Relaxed structures: Rh(001) on CaZrO3(001) (orthorhombic perovskite structure)

The metal film is strained to fit the substrate, and the learned potential PET-MAD placed it. DFT then relaxed the substrate's upper half and the film's two nearest planes, with the rest of the film rigid.

The substrate's slab alone (16 Ca, 48 O and 16 Zr atoms), relaxed in r2SCAN+rVV10:
80
Lattice="5.7553 0 0 0 15.9817 0 0 0 28.633" pbc="T T F"
O 4.909 0.064 5.5
O 4.909 3.932 5.5
O 4.909 8.054 5.5
O 4.909 11.922 5.5
O 2.657 5.993 5.687
O 2.657 13.984 5.687
Ca 0.3 5.993 6.01
Ca 0.3 13.984 6.01
Ca 0.242 1.998 6.229
Ca 0.242 9.988 6.229
O 2.628 1.997 6.313
Zr 3.162 4.067 6.335
Zr 3.163 7.918 6.335
O 2.628 9.988 6.313
Zr 3.162 12.058 6.335
Zr 3.163 15.909 6.335
O 1.221 4.354 7.431
O 1.222 7.632 7.431
O 1.221 12.345 7.431
O 1.222 15.623 7.431
O 3.927 4.357 8.133
O 3.927 7.628 8.133
O 3.927 12.348 8.133
O 3.927 15.619 8.133
O 5.479 1.998 8.465
O 5.479 9.988 8.465
Zr 0.063 0.003 9.065
Zr 0.062 3.992 9.065
Ca 2.573 5.993 9.084
Zr 0.063 7.994 9.065
Zr 0.062 11.983 9.065
Ca 2.573 13.983 9.084
Ca 3.201 1.997 9.221
Ca 3.201 9.988 9.221
O 0.223 5.993 9.666
O 0.223 13.984 9.666
O 1.729 0.461 10.206
O 1.729 3.535 10.206
O 1.729 8.452 10.206
O 1.729 11.525 10.206
O 4.596 0.498 10.775
O 4.596 3.496 10.774
O 4.596 8.489 10.775
O 4.596 11.487 10.774
O 3.119 5.993 11.332
O 3.119 13.984 11.332
Ca 0.329 1.998 11.775
Ca 0.329 9.988 11.775
Zr 2.949 0.008 11.929
Zr 2.949 3.987 11.929
Ca 5.46 5.993 11.925
Zr 2.949 7.999 11.929
Zr 2.949 11.978 11.929
Ca 5.46 13.984 11.925
O 2.605 1.998 12.541
O 2.605 9.988 12.541
O 1.059 4.358 12.863
O 1.059 7.627 12.864
O 1.059 12.349 12.863
O 1.059 15.618 12.864
O 4.114 4.352 13.559
O 4.114 7.634 13.559
O 4.115 12.343 13.559
O 4.114 15.625 13.559
O 5.518 1.997 14.689
Zr 0.298 4.066 14.661
Zr 0.298 7.919 14.661
O 5.518 9.988 14.689
Zr 0.298 12.057 14.661
Zr 0.298 15.91 14.661
Ca 3.133 1.997 14.77
Ca 3.133 9.988 14.77
Ca 3.19 5.993 14.979
Ca 3.19 13.984 14.979
O 5.546 5.993 15.306
O 5.546 13.984 15.306
O 2.046 0.061 15.495
O 2.046 3.934 15.495
O 2.046 8.052 15.495
O 2.046 11.925 15.495

The strained film alone (52 Rh atoms), relaxed in r2SCAN+rVV10:
52
Lattice="5.7553 0 0 0 15.9817 0 0 0 28.633" pbc="T T F"
Rh 3.571 0.806 17.727
Rh 0.029 2.035 17.727
Rh 2.243 3.265 17.727
Rh 4.457 4.494 17.727
Rh 0.915 5.723 17.727
Rh 3.128 6.953 17.727
Rh 5.342 8.182 17.727
Rh 1.8 9.412 17.727
Rh 4.014 10.641 17.727
Rh 0.472 11.87 17.727
Rh 2.686 13.1 17.727
Rh 4.899 14.329 17.727
Rh 1.357 15.558 17.727
Rh 5.342 0.192 19.572
Rh 1.801 1.421 19.572
Rh 4.014 2.65 19.572
Rh 0.473 3.88 19.572
Rh 2.686 5.109 19.572
Rh 4.9 6.339 19.572
Rh 1.358 7.568 19.572
Rh 3.572 8.797 19.572
Rh 0.03 10.027 19.572
Rh 2.243 11.256 19.572
Rh 4.457 12.485 19.572
Rh 0.915 13.715 19.572
Rh 3.129 14.944 19.572
Rh 3.571 0.806 21.482
Rh 0.03 2.036 21.482
Rh 2.243 3.265 21.482
Rh 4.457 4.494 21.482
Rh 0.915 5.724 21.482
Rh 3.129 6.953 21.482
Rh 5.342 8.183 21.482
Rh 1.801 9.412 21.482
Rh 4.014 10.641 21.482
Rh 0.472 11.871 21.482
Rh 2.686 13.1 21.482
Rh 4.9 14.329 21.482
Rh 1.358 15.559 21.482
Rh 5.342 0.192 23.376
Rh 1.801 1.421 23.376
Rh 4.014 2.65 23.376
Rh 0.472 3.88 23.376
Rh 2.686 5.109 23.376
Rh 4.9 6.339 23.376
Rh 1.358 7.568 23.376
Rh 3.571 8.797 23.376
Rh 0.03 10.027 23.376
Rh 2.243 11.256 23.376
Rh 4.457 12.485 23.376
Rh 0.915 13.715 23.376
Rh 3.129 14.944 23.376
